Relaxed structures from a DFT study of interstitial B at the metastable form of the coincidence interface of IrAl(110) with O-terminated α-quartz SiO2(0001)

They can include metastable forms and reference structures, such as a clean host or a free molecule. Learned potentials proposed many of the starting structures, and made any amorphous part.

A slab (Al63BIr63O72Si30), relaxed in r2SCAN with the first 38 atoms held:
229
Lattice="0 8.4671 0 -14.9678 0 0 0 0 36.99" pbc="T T F"
Si -12.256 1.557 15.006
Si -9.775 5.786 15.06
Si -14.774 5.717 15.226
Si -7.332 1.705 15.258
Si -2.222 1.683 15.301
Si -4.748 5.97 15.283
O -13.635 0.93 15.491
O -1.036 4.882 15.821
O -11.019 5.281 15.92
O -5.954 1.797 16.132
O -8.52 5.962 16.1
O -3.39 6.124 16.163
O -8.517 1.455 16.341
O -11.308 1.643 16.339
O -3.344 1.231 16.429
O -0.981 1.627 16.401
O -5.862 5.511 16.428
O -13.757 5.891 16.5
Al -14.227 0.885 17.113
Al -2.142 5.131 17.144
Al -4.931 0.855 17.307
Al -7.631 5.021 17.32
Al -10.831 0.613 17.726
Al -10.921 5.033 17.654
Al -1.972 0.691 17.846
Al -7.91 0.736 17.88
Al -13.835 4.81 17.919
Ir -12.252 2.88 18.032
Al -4.904 4.964 17.968
Ir -9.26 7.102 18.038
Ir -6.34 2.924 18.108
Ir -0.523 2.973 18.095
Ir -9.247 3.054 18.079
Ir -3.344 3.057 18.126
Ir -12.515 7.248 18.087
Ir -3.443 7.165 18.106
Ir -0.326 7.245 18.101
Ir -6.288 7.28 18.102
O -8.825 2.949 6.51
O -11.394 7.226 6.538
O -6.108 7.231 6.504
O -13.982 2.893 6.643
O -3.602 3.053 6.625
O -1.386 7.304 6.617
O -4.643 2.229 7.545
O -7.114 6.484 7.523
O -12.216 6.387 7.647
O -2.3 6.431 7.621
O -9.701 2.217 7.652
O -14.853 2.11 7.752
Si -8.728 3.464 8.04
Si -6.167 7.698 8.05
Si -11.307 7.661 8.094
Si -13.904 3.358 8.19
Si -3.753 3.427 8.19
Si -1.388 7.649 8.197
O -6.805 0.617 8.498
O -9.345 4.851 8.511
O -12.016 0.506 8.648
O -14.565 4.717 8.696
O -4.456 4.768 8.685
O -2.092 0.484 8.784
O -7.456 3.131 8.977
O -9.997 7.359 8.99
O -12.628 3.03 9.118
O -5.001 7.327 9.102
O -0.15 7.266 9.155
O -2.621 3.03 9.271
Si -6.963 1.739 9.639
Si -9.468 5.979 9.653
Si -12.075 1.655 9.775
Si -14.565 5.89 9.801
Si -4.51 5.944 9.781
Si -2.114 1.631 9.911
O -10.608 1.927 10.392
O -5.559 2.006 10.404
O -13.08 6.161 10.367
O -8.037 6.238 10.367
O -3.054 6.186 10.442
O -0.652 1.862 10.549
O -8.056 1.227 10.708
O -10.541 5.469 10.75
O -13.096 1.177 10.941
O -0.589 5.447 11.014
O -5.551 5.533 10.95
O -3.148 1.183 11.082
Si -9.486 1.392 11.429
Si -11.977 5.676 11.451
Si -7.045 5.706 11.532
Si -4.632 1.499 11.632
Si -2.057 5.718 11.628
Si -14.517 1.444 11.66
O -9.899 8.418 12.019
O -12.433 4.271 12.09
O -7.538 4.276 12.092
O -5.273 0.185 12.31
O -2.622 4.382 12.341
O -0.019 0.107 12.435
O -9.353 2.457 12.634
O -11.877 6.801 12.602
O -14.395 2.65 12.725
O -2.001 6.881 12.743
O -4.549 2.644 12.772
O -7.026 6.762 12.762
Si -10.857 7.892 13.215
Si -13.34 3.73 13.311
Si -8.476 3.652 13.254
Si -6.182 7.95 13.445
Si -3.588 3.737 13.457
Si -1.03 7.92 13.507
O -11.648 0.683 13.802
O -9.444 4.783 13.837
O -14.137 4.959 13.962
O -7.189 0.519 14.16
O -1.987 0.581 14.17
O -4.54 4.838 14.16
O -12.411 3.055 14.429
O -9.993 7.245 14.4
O -7.553 3.094 14.464
O -2.667 3.043 14.599
O -5.19 7.35 14.589
O -0.244 7.177 14.692
Ir -9.373 0.669 20.047
Al -13.833 2.769 19.975
Al -10.835 2.795 20.023
Ir -12.357 4.907 20.045
Al -10.861 7.021 19.958
Al -1.87 7.025 20.027
Ir -12.336 0.677 20.074
Ir -6.38 0.693 20.111
Ir -3.387 0.686 20.082
Ir -0.398 0.719 20.091
Al -7.86 2.807 20.065
Al -4.872 2.785 20.084
Al -1.899 2.818 20.114
Ir -9.376 4.921 20.074
Ir -6.383 4.921 20.094
Ir -3.373 4.942 20.132
Ir -0.375 4.913 20.074
Al -13.87 7.046 20.097
Al -7.861 7.014 20.056
Al -4.878 7.048 20.11
Al -13.838 0.695 22.13
Al -10.875 0.683 22.13
Al -7.877 0.682 22.143
Al -1.89 0.693 22.137
Al -13.858 4.915 22.116
Al -10.848 4.915 22.122
Al -7.89 4.918 22.148
Al -4.878 0.689 22.163
Ir -12.355 2.805 22.169
Ir -9.367 2.78 22.18
Ir -6.379 2.8 22.214
Ir -3.391 2.804 22.21
Ir -0.373 2.796 22.194
Al -4.888 4.922 22.155
Al -1.868 4.926 22.155
Ir -12.348 7.017 22.169
Ir -9.378 7.037 22.174
Ir -6.383 7.025 22.207
Ir -3.373 7.037 22.209
Ir -0.39 7.047 22.183
Ir -12.351 4.903 24.248
Ir -12.353 0.684 24.265
Ir -9.372 0.666 24.273
Ir -6.381 0.677 24.283
Ir -3.381 0.681 24.28
Ir -0.375 0.678 24.27
Al -13.858 2.796 24.297
Al -10.85 2.789 24.304
Al -7.883 2.791 24.314
Al -4.879 2.796 24.335
Al -1.871 2.798 24.285
Ir -9.37 4.902 24.264
Ir -6.384 4.903 24.3
Ir -3.379 4.913 24.272
Ir -0.379 4.922 24.258
Al -13.842 7.036 24.266
Al -10.871 7.029 24.293
Al -7.889 7.025 24.293
Al -4.879 7.031 24.293
Al -1.87 7.039 24.311
Al -13.835 4.907 26.346
Al -13.847 0.7 26.416
Al -10.866 0.668 26.44
Al -7.864 0.68 26.407
Al -4.926 0.697 26.408
Al -1.849 0.678 26.376
Ir -12.354 2.789 26.361
Ir -9.375 2.781 26.391
Ir -6.408 2.801 26.417
Ir -3.348 2.79 26.389
Ir -0.408 2.819 26.388
Al -10.865 4.922 26.404
Al -7.911 4.905 26.443
Al -4.86 4.912 26.386
Al -1.893 4.938 26.371
Ir -12.378 7.046 26.356
Ir -9.376 7.007 26.351
Ir -6.379 7.032 26.393
Ir -0.336 7.034 26.379
Ir -3.395 7.056 26.356
Ir -9.315 0.519 28.427
Ir -3.407 0.605 28.403
Ir -0.427 0.699 28.446
Ir -6.367 4.827 28.449
Ir -12.447 4.886 28.398
Ir -0.369 4.943 28.39
Ir -3.331 5.059 28.427
Ir -12.318 0.798 28.522
Ir -9.373 5.008 28.49
Al -4.914 6.976 28.545
Ir -6.347 0.805 28.559
Al -13.922 2.788 28.604
Al -4.661 2.885 28.59
Al -10.944 2.958 28.555
Al -10.976 7.008 28.583
Al -7.826 7.033 28.571
Al -1.788 7.059 28.552
B -7.049 2.788 28.81
Ir -13.818 7.147 28.829
Ir -1.934 2.812 28.886
Ir -8.865 2.699 29.837
Al -10.694 1.001 30.367
Al -2.021 0.991 30.447
Al -1.849 4.648 30.386
Al -7.775 4.714 30.403
Al -13.854 5.386 30.407
Al -4.781 0.575 30.502
